Relaxed crystal structures

MnGe2O6 (P42/mnm), relaxed in HSE06:
{"group": "P4_2/mnm", "cell": {"a": 4.395, "c": 8.605}, "sites": [["Mn", "2a", 0, 0, 0], ["Ge", "4e", 0, 0, 0.3334], ["O", "4f", 0.3059, 0.3059, 0], ["O", "8j", 0.3066, 0.3066, 0.3329]]}

Mn2GeO6 (P42/mnm), relaxed in HSE06:
{"group": "P4_2/mnm", "cell": {"a": 4.384, "c": 8.591}, "sites": [["Ge", "2a", 0, 0, 0], ["Mn", "4e", 0, 0, 0.334], ["O", "4f", 0.3068, 0.3068, 0], ["O", "8j", 0.306, 0.306, 0.3338]]}

MnGe2O6 (Pnnm), relaxed in HSE06:
{"group": "Pnnm", "cell": {"a": 13.199, "b": 4.402, "c": 2.859}, "sites": [["Mn", "2a", 0, 0, 0], ["Ge", "4g", 0.3337, -0.0028, 0], ["O", "4g", 0.1019, 0.3035, 0], ["O", "4g", 0.4356, 0.3053, 0], ["O", "4g", 0.7688, 0.3101, 0]]}

PdGe2O6 (P42/mnm), relaxed in HSE06:
{"group": "P4_2/mnm", "cell": {"a": 4.436, "c": 8.816}, "sites": [["Pd", "2a", 0, 0, 0], ["Ge", "4e", 0, 0, 0.3332], ["O", "4f", 0.3133, 0.3133, 0], ["O", "8j", 0.3042, 0.3042, 0.3267]]}

PdGe2O6 (Pnnm), relaxed in HSE06:
{"group": "Pnnm", "cell": {"a": 13.344, "b": 4.425, "c": 2.937}, "sites": [["Pd", "2a", 0, 0, 0], ["Ge", "4g", 0.3314, -0.0037, 0], ["O", "4g", 0.1063, 0.3073, 0], ["O", "4g", 0.4328, 0.2936, 0], ["O", "4g", 0.7687, 0.3095, 0]]}

PdGe2O6 (Pbcn), relaxed in HSE06:
{"group": "Pbcn", "cell": {"a": 13.016, "b": 5.385, "c": 4.875}, "sites": [["Pd", "4c", 0, 0.1506, 0.25], ["Ge", "8d", 0.3313, 0.148, 0.2484], ["O", "8d", 0.092, 0.3975, 0.4315], ["O", "8d", 0.4177, 0.3877, 0.4145], ["O", "8d", 0.7568, 0.3785, 0.4186]]}
